Relaxed structures from a DFT study of In on Si's site at the perfect 60° dislocation in Si (Fd-3m)

They can include metastable forms and reference structures, such as a clean host or a free molecule. Learned potentials proposed many of the starting structures, and made any amorphous part.

The defect in the dipole's cell (InSi575, charge -1), relaxed in r2SCAN:
576
Lattice="18.2425 -18.9558 -1.0481 21.6862 18.9558 0.6063 0 0 15.3992" pbc="T T T"
Si 23.818 -0.399 -0.185
Si 25.957 0.448 -0.191
Si 17.624 -2.763 -0.063
Si 19.823 -16.203 0.008
Si 22.107 -15.407 0.021
Si 20.052 -6.72 0.049
Si 22.262 -5.922 0.048
Si 15.476 -3.599 0.006
Si 22.106 -3.555 -0.035
Si 24.313 -2.736 -0.019
Si 15.496 -15.421 0.065
Si 15.642 -13.074 0.134
Si 22.27 -13.041 0.07
Si 24.541 -12.281 0.111
Si 17.847 -12.247 0.087
Si 17.892 -9.888 0.105
Si 24.586 -9.892 0.107
Si 20.103 -9.084 0.081
Si 13.5 -6.836 0.144
Si 26.847 -6.682 0.121
Si 15.641 -5.952 0.086
Si 11.299 -3.182 0.141
In 29.153 -3.244 0.114
Si 13.539 -9.153 0.174
Si 26.834 -9.094 0.166
Si 29.105 -5.875 0.188
Si 11.34 -9.884 0.341
Si 10.894 -0.934 0.33
Si 31.705 -2.574 0.371
Si 32.302 -0.286 0.448
Si 9.128 -6.145 0.481
Si 38.801 -0.424 0.511
Si 34.549 0.429 0.516
Si 6.913 -6.786 0.603
Si 9.145 -3.86 0.586
Si 34.969 2.753 0.728
Si 4.995 -2.747 0.755
Si 30.79 3.838 0.895
Si 33.022 6.766 0.879
Si 5.438 -0.412 0.967
Si 7.712 0.309 1.037
Si 1.149 0.411 0.972
Si 30.807 6.123 1.001
Si 8.402 2.618 1.132
Si 28.596 9.864 1.14
Si 29.04 0.894 1.152
Si 28.639 3.146 1.338
Si 10.843 3.288 1.341
Si 10.842 5.742 1.295
Si 26.436 6.815 1.336
Si 13.087 9.055 1.314
Si 26.397 9.134 1.308
Si 24.304 13.068 1.349
Si 17.675 5.912 1.433
Si 24.291 5.941 1.396
Si 13.096 6.631 1.359
Si 19.886 6.711 1.431
Si 19.835 9.075 1.401
Si 15.342 9.862 1.374
Si 22.046 9.88 1.376
Si 22.097 12.239 1.395
Si 15.391 12.258 1.372
Si 17.666 13.022 1.413
Si 24.463 15.419 1.417
Si 15.622 2.722 1.494
Si 22.304 2.75 1.542
Si 17.829 3.547 1.514
Si 24.452 3.59 1.475
Si 17.844 15.391 1.462
Si 20.127 16.188 1.475
Si 13.975 -0.46 1.673
Si 20.535 -0.412 1.726
Si 16.113 0.386 1.661
Si 22.711 0.408 1.733
Si 27.154 -0.269 1.789
Si 18.761 -15.399 1.946
Si 18.752 -3.568 1.878
Si 14.374 -2.81 1.925
Si 20.934 -2.76 1.867
Si 16.526 -16.236 1.97
Si 18.931 -13.039 2.002
Si 21.169 -12.238 1.996
Si 21.221 -9.87 2.006
Si 16.795 -9.099 2.036
Si 23.458 -9.079 2.021
Si 16.738 -6.745 2.011
Si 23.426 -6.697 1.984
Si 18.922 -5.929 1.966
Si 25.66 -5.878 2.015
Si 12.364 -3.91 2.045
Si 25.518 -3.487 1.966
Si 14.576 -12.263 2.067
Si 14.612 -9.926 2.095
Si 27.975 -9.927 2.111
Si 30.233 -6.66 2.138
Si 12.435 -6.192 2.122
Si 27.7 -2.557 2.098
Si 32.519 -5.877 2.243
Si 10.236 -9.166 2.305
Si 32.701 -3.485 2.298
Si 31.179 0.708 2.257
Si 10.23 -6.866 2.366
Si 35.027 -2.765 2.368
Si 35.517 -0.427 2.44
Si 8.127 -2.953 2.546
Si 37.782 0.382 2.459
Si 5.866 -5.964 2.551
Si 5.941 -3.638 2.648
Si 33.956 3.614 2.67
Si 10.847 -0.901 2.774
Si 31.75 2.933 2.76
Si 34.055 5.943 2.775
Si 2.195 -0.398 2.898
Si 4.482 0.404 2.936
Si 8.57 -0.671 2.958
Si 4.955 2.741 2.994
Si 29.714 6.825 2.976
Si 29.697 9.128 3.036
Si 7.3 3.463 3.06
Si 7.42 5.853 3.093
Si 27.549 6.044 3.242
Si 9.709 6.596 3.198
Si 11.974 9.879 3.238
Si 25.308 9.935 3.226
Si 12.149 2.622 3.321
Si 14.286 5.873 3.306
Si 16.519 6.692 3.345
Si 23.186 6.733 3.319
Si 16.481 9.072 3.309
Si 23.134 9.086 3.295
Si 18.72 9.861 3.326
Si 18.775 12.23 3.335
Si 25.345 12.261 3.259
Si 21.016 13.031 3.331
Si 25.539 2.822 3.43
Si 14.396 3.491 3.383
Si 21.171 3.561 3.447
Si 27.64 3.719 3.367
Si 21.003 5.919 3.363
Si 21.198 15.392 3.39
Si 23.441 16.22 3.372
Si 12.689 0.304 3.502
Si 18.99 2.748 3.461
Si 17.219 -0.425 3.629
Si 19.381 0.401 3.621
Si 23.916 -0.387 3.684
Si 26.069 0.524 3.697
Si 22.085 -3.551 3.824
Si 17.631 -2.768 3.794
Si 24.291 -2.741 3.843
Si 19.826 -16.196 3.86
Si 15.466 -15.432 3.902
Si 22.107 -15.394 3.871
Si 22.273 -13.029 3.919
Si 17.84 -12.252 3.935
Si 20.1 -9.086 3.929
Si 20.05 -6.72 3.896
Si 15.639 -5.959 3.941
Si 22.262 -5.92 3.894
Si 15.485 -3.604 3.851
Si 11.221 -3.001 3.854
Si 15.63 -13.078 3.972
Si 24.546 -12.266 3.958
Si 17.889 -9.892 3.954
Si 24.594 -9.873 3.955
Si 26.85 -9.073 4.013
Si 13.512 -6.875 4.049
Si 26.839 -6.647 3.965
Si 29.089 -5.757 4.019
Si 29.052 -3.298 3.994
Si 13.542 -9.185 4.053
Si 11.337 -9.908 4.197
Si 31.506 -2.641 4.179
Si 32.063 -0.305 4.203
Si 9.137 -6.099 4.318
Si 34.407 0.409 4.324
Si 6.924 -6.758 4.445
Si 9.137 -3.801 4.41
Si 38.817 -0.429 4.37
Si 5.02 -2.748 4.621
Si 34.924 2.734 4.561
Si 33.013 6.74 4.737
Si 1.142 0.419 4.819
Si 30.8 3.782 4.769
Si 5.54 -0.424 4.858
Si 30.799 6.08 4.863
Si 7.883 0.287 4.975
Si 8.435 2.624 4.994
Si 28.6 9.889 4.984
Si 26.423 6.857 5.131
Si 26.394 9.167 5.128
Si 10.858 3.295 5.2
Si 10.848 5.744 5.151
Si 24.288 5.956 5.245
Si 13.102 6.624 5.217
Si 13.094 9.041 5.175
Si 15.345 9.86 5.228
Si 22.046 9.882 5.227
Si 22.099 12.242 5.247
Si 15.392 12.255 5.222
Si 24.31 13.064 5.21
Si 15.61 2.722 5.342
Si 28.714 2.982 5.322
Si 24.436 3.607 5.338
Si 17.671 5.909 5.284
Si 19.884 6.709 5.284
Si 19.835 9.074 5.253
Si 17.67 13.017 5.266
Si 17.866 15.382 5.325
Si 24.479 15.418 5.282
Si 20.139 16.185 5.333
Si 22.294 2.757 5.387
Si 17.824 3.541 5.365
Si 13.841 -0.505 5.496
Si 16.007 0.375 5.496
Si 22.705 0.413 5.549
Si 20.543 -0.412 5.558
Si 18.748 -3.573 5.736
Si 20.925 -2.76 5.724
Si 27.238 -0.317 5.676
Si 16.507 -16.233 5.812
Si 18.75 -15.402 5.794
Si 21.166 -12.24 5.847
Si 23.416 -6.702 5.834
Si 18.928 -5.932 5.817
Si 12.29 -3.742 5.808
Si 25.534 -3.503 5.792
Si 14.374 -2.814 5.762
Si 18.925 -13.042 5.852
Si 14.592 -12.278 5.923
Si 21.217 -9.872 5.856
Si 16.799 -9.098 5.887
Si 23.456 -9.083 5.872
Si 16.745 -6.744 5.862
Si 12.386 -6.067 5.938
Si 25.651 -5.887 5.872
Si 27.789 -2.639 5.872
Si 14.628 -9.953 5.955
Si 27.976 -9.914 5.959
Si 30.225 -6.607 5.978
Si 10.239 -9.148 6.145
Si 32.517 -5.867 6.087
Si 32.637 -3.474 6.119
Si 10.221 -6.846 6.205
Si 34.99 -2.756 6.188
Si 35.464 -0.418 6.247
Si 31.368 0.652 6.22
Si 37.753 0.385 6.286
Si 5.884 -5.959 6.407
Si 8.191 -2.953 6.419
Si 29.088 0.881 6.403
Si 5.988 -3.629 6.511
Si 33.997 3.62 6.534
Si 31.809 2.934 6.634
Si 34.071 5.946 6.63
Si 2.177 -0.393 6.73
Si 4.445 0.418 6.747
Si 4.955 2.749 6.836
Si 29.705 6.846 6.815
Si 8.773 -0.729 6.915
Si 7.302 3.48 6.9
Si 7.42 5.867 6.938
Si 29.699 9.146 6.877
Si 9.71 6.607 7.045
Si 27.571 3.891 7.133
Si 27.499 6.173 7.058
Si 23.139 9.093 7.146
Si 11.965 9.909 7.069
Si 25.326 9.911 7.086
Si 25.365 12.248 7.115
Si 12.152 2.59 7.181
Si 14.394 3.478 7.24
Si 14.285 5.861 7.162
Si 21.011 5.918 7.214
Si 16.516 6.687 7.197
Si 23.192 6.743 7.171
Si 16.48 9.068 7.161
Si 18.718 9.858 7.178
Si 18.772 12.226 7.188
Si 21.012 13.027 7.183
Si 21.197 15.387 7.244
Si 23.43 16.225 7.217
Si 18.99 2.749 7.311
Si 25.554 2.798 7.253
Si 21.173 3.558 7.3
Si 17.214 -0.422 7.444
Si 12.752 0.276 7.425
Si 23.816 -0.399 7.514
Si 19.388 0.401 7.451
Si 25.956 0.446 7.504
Si 17.613 -2.764 7.637
Si 19.824 -16.2 7.708
Si 22.11 -15.401 7.721
Si 20.047 -6.723 7.749
Si 22.258 -5.924 7.747
Si 15.468 -3.601 7.705
Si 22.099 -3.558 7.663
Si 24.308 -2.738 7.68
Si 15.48 -15.434 7.765
Si 15.635 -13.083 7.833
Si 22.275 -13.033 7.77
Si 17.841 -12.251 7.787
Si 24.549 -12.268 7.81
Si 17.889 -9.892 7.805
Si 24.595 -9.873 7.807
Si 20.1 -9.086 7.78
Si 13.498 -6.836 7.844
Si 26.842 -6.644 7.82
Si 15.639 -5.953 7.785
Si 29.089 -3.299 7.835
Si 11.299 -3.182 7.841
Si 13.538 -9.154 7.873
Si 26.852 -9.071 7.866
Si 29.097 -5.754 7.885
Si 11.339 -9.885 8.041
Si 10.894 -0.934 8.03
Si 31.538 -2.636 8.052
Si 32.226 -0.324 8.144
Si 9.128 -6.145 8.181
Si 38.798 -0.424 8.211
Si 34.503 0.395 8.215
Si 6.914 -6.785 8.303
Si 9.145 -3.86 8.286
Si 34.946 2.731 8.427
Si 5 -2.747 8.454
Si 30.791 3.839 8.595
Si 33.022 6.766 8.578
Si 5.441 -0.411 8.667
Si 7.715 0.31 8.737
Si 1.149 0.413 8.672
Si 30.807 6.125 8.7
Si 29.04 0.914 8.85
Si 8.403 2.619 8.832
Si 28.596 9.865 8.84
Si 28.635 3.163 9.039
Si 10.844 3.289 9.041
Si 10.842 5.744 8.995
Si 26.436 6.818 9.037
Si 13.086 9.063 9.014
Si 26.397 9.135 9.008
Si 24.306 13.067 9.048
Si 17.675 5.912 9.133
Si 24.289 5.946 9.091
Si 13.095 6.634 9.059
Si 19.886 6.71 9.132
Si 19.837 9.073 9.101
Si 15.342 9.865 9.074
Si 22.047 9.881 9.078
Si 22.099 12.239 9.096
Si 15.387 12.261 9.072
Si 17.664 13.022 9.113
Si 24.471 15.418 9.117
Si 15.623 2.718 9.194
Si 22.303 2.75 9.239
Si 17.828 3.546 9.215
Si 24.449 3.597 9.166
Si 17.833 15.391 9.162
Si 20.123 16.188 9.175
Si 13.974 -0.461 9.374
Si 20.53 -0.411 9.421
Si 16.113 0.383 9.362
Si 22.705 0.407 9.429
Si 27.174 -0.29 9.453
Si 18.758 -15.399 9.644
Si 18.743 -3.57 9.574
Si 25.537 -3.493 9.638
Si 14.372 -2.811 9.627
Si 20.922 -2.761 9.559
Si 16.521 -16.238 9.668
Si 18.929 -13.039 9.701
Si 21.168 -12.237 9.695
Si 21.22 -9.87 9.705
Si 16.794 -9.1 9.735
Si 23.458 -9.079 9.722
Si 16.736 -6.747 9.71
Si 23.419 -6.698 9.684
Si 18.919 -5.93 9.666
Si 25.654 -5.879 9.722
Si 12.362 -3.911 9.746
Si 27.785 -2.608 9.682
Si 14.573 -12.265 9.767
Si 14.61 -9.928 9.794
Si 27.975 -9.919 9.811
Si 30.224 -6.614 9.842
Si 12.434 -6.193 9.822
Si 32.517 -5.877 9.948
Si 10.235 -9.166 10.005
Si 32.635 -3.489 9.992
Si 34.99 -2.762 10.049
Si 31.166 0.709 9.968
Si 10.229 -6.866 10.066
Si 35.501 -0.43 10.138
Si 8.129 -2.953 10.247
Si 37.772 0.381 10.154
Si 5.867 -5.965 10.252
Si 5.944 -3.639 10.348
Si 33.953 3.611 10.37
Si 10.848 -0.902 10.475
Si 31.748 2.934 10.462
Si 34.053 5.941 10.474
Si 2.197 -0.397 10.595
Si 4.484 0.406 10.634
Si 8.571 -0.671 10.658
Si 4.956 2.743 10.693
Si 29.714 6.826 10.676
Si 29.696 9.128 10.736
Si 7.302 3.465 10.759
Si 7.421 5.857 10.792
Si 27.548 6.046 10.943
Si 9.71 6.6 10.896
Si 11.964 9.904 10.922
Si 25.309 9.935 10.927
Si 12.15 2.621 11.021
Si 14.289 5.867 11.001
Si 16.52 6.692 11.044
Si 23.188 6.731 11.02
Si 16.481 9.073 11.009
Si 23.136 9.084 10.995
Si 18.721 9.86 11.024
Si 18.775 12.228 11.034
Si 25.347 12.26 10.96
Si 21.016 13.031 11.03
Si 25.542 2.818 11.104
Si 14.398 3.487 11.081
Si 21.172 3.559 11.146
Si 27.642 3.721 11.073
Si 21.005 5.918 11.063
Si 21.205 15.391 11.083
Si 23.446 16.22 11.067
Si 12.69 0.303 11.202
Si 18.99 2.748 11.161
Si 17.22 -0.426 11.329
Si 19.381 0.4 11.321
Si 23.914 -0.385 11.374
Si 26.07 0.522 11.366
Si 22.085 -3.553 11.5
Si 17.631 -2.769 11.494
Si 24.289 -2.74 11.52
Si 19.826 -16.197 11.557
Si 15.465 -15.433 11.601
Si 22.107 -15.394 11.569
Si 22.273 -13.029 11.618
Si 17.839 -12.253 11.634
Si 20.1 -9.086 11.628
Si 20.049 -6.721 11.595
Si 15.639 -5.959 11.641
Si 22.261 -5.921 11.596
Si 15.486 -3.604 11.551
Si 11.221 -3.002 11.556
Si 15.629 -13.079 11.671
Si 24.546 -12.266 11.658
Si 17.889 -9.892 11.653
Si 24.594 -9.873 11.656
Si 26.849 -9.074 11.716
Si 13.512 -6.876 11.748
Si 26.838 -6.647 11.671
Si 29.087 -5.757 11.742
Si 29.047 -3.297 11.657
Si 13.542 -9.186 11.753
Si 11.336 -9.909 11.897
Si 31.501 -2.64 11.905
Si 32.059 -0.305 11.912
Si 9.137 -6.1 12.019
Si 34.405 0.408 12.028
Si 6.923 -6.759 12.145
Si 9.137 -3.801 12.111
Si 38.817 -0.429 12.061
Si 5.02 -2.749 12.32
Si 34.922 2.733 12.262
Si 33.012 6.739 12.436
Si 1.142 0.418 12.514
Si 30.796 3.78 12.471
Si 5.54 -0.424 12.557
Si 30.797 6.078 12.562
Si 7.882 0.287 12.674
Si 8.435 2.623 12.692
Si 28.599 9.888 12.685
Si 10.848 5.744 12.848
Si 26.424 6.855 12.833
Si 26.394 9.166 12.829
Si 10.858 3.295 12.898
Si 24.293 5.946 12.941
Si 13.103 6.622 12.903
Si 13.095 9.039 12.855
Si 15.344 9.861 12.925
Si 22.047 9.88 12.927
Si 22.099 12.24 12.947
Si 15.391 12.257 12.929
Si 24.31 13.063 12.91
Si 15.612 2.722 13.041
Si 28.714 2.968 13.026
Si 24.444 3.593 13.03
Si 17.672 5.908 12.984
Si 19.885 6.708 12.984
Si 19.835 9.073 12.952
Si 17.669 13.016 12.961
Si 17.865 15.381 12.999
Si 24.479 15.418 12.98
Si 20.139 16.185 13.015
Si 22.298 2.755 13.084
Si 17.826 3.54 13.065
Si 13.843 -0.505 13.196
Si 16.009 0.374 13.196
Si 22.71 0.412 13.247
Si 20.547 -0.413 13.255
Si 27.208 -0.287 13.338
Si 18.758 -3.572 13.432
Si 20.939 -2.761 13.416
Si 16.512 -16.232 13.509
Si 18.753 -15.402 13.492
Si 18.926 -13.042 13.55
Si 21.165 -12.241 13.546
Si 23.421 -6.702 13.535
Si 18.93 -5.931 13.517
Si 12.292 -3.742 13.509
Si 25.503 -3.497 13.459
Si 14.377 -2.814 13.463
Si 27.692 -2.58 13.45
Si 14.593 -12.277 13.622
Si 21.217 -9.873 13.555
Si 16.801 -9.097 13.586
Si 23.455 -9.085 13.573
Si 16.747 -6.742 13.561
Si 12.387 -6.067 13.638
Si 25.655 -5.885 13.578
Si 14.629 -9.951 13.654
Si 27.976 -9.921 13.66
Si 30.233 -6.655 13.682
Si 10.239 -9.149 13.845
Si 32.516 -5.864 13.794
Si 32.692 -3.465 13.824
Si 10.221 -6.846 13.905
Si 35.024 -2.76 13.868
Si 35.48 -0.417 13.944
Si 31.371 0.649 13.932
Si 37.762 0.386 13.981
Si 5.883 -5.96 14.107
Si 8.188 -2.953 14.12
Si 29.084 0.858 14.105
Si 5.985 -3.63 14.212
Si 33.998 3.621 14.235
Si 31.809 2.934 14.333
Si 34.072 5.947 14.329
Si 2.174 -0.394 14.427
Si 4.442 0.416 14.445
Si 4.953 2.747 14.534
Si 29.705 6.845 14.515
Si 8.771 -0.728 14.615
Si 7.3 3.478 14.599
Si 7.419 5.863 14.637
Si 29.7 9.145 14.576
Si 9.709 6.603 14.744
Si 27.572 3.883 14.835
Si 27.501 6.167 14.759
Si 23.14 9.087 14.845
Si 11.976 9.883 14.751
Si 25.326 9.91 14.787
Si 25.363 12.247 14.815
Si 12.152 2.591 14.88
Si 14.394 3.48 14.936
Si 14.283 5.864 14.857
Si 21.012 5.917 14.913
Si 16.516 6.687 14.895
Si 23.196 6.735 14.869
Si 16.478 9.067 14.859
Si 18.717 9.859 14.875
Si 18.772 12.227 14.886
Si 21.011 13.028 14.88
Si 21.19 15.388 14.936
Si 23.425 16.224 14.912
Si 18.994 2.747 15.011
Si 25.554 2.795 14.957
Si 21.177 3.556 15
Si 17.219 -0.421 15.144
Si 12.753 0.277 15.124
Si 19.394 0.4 15.152
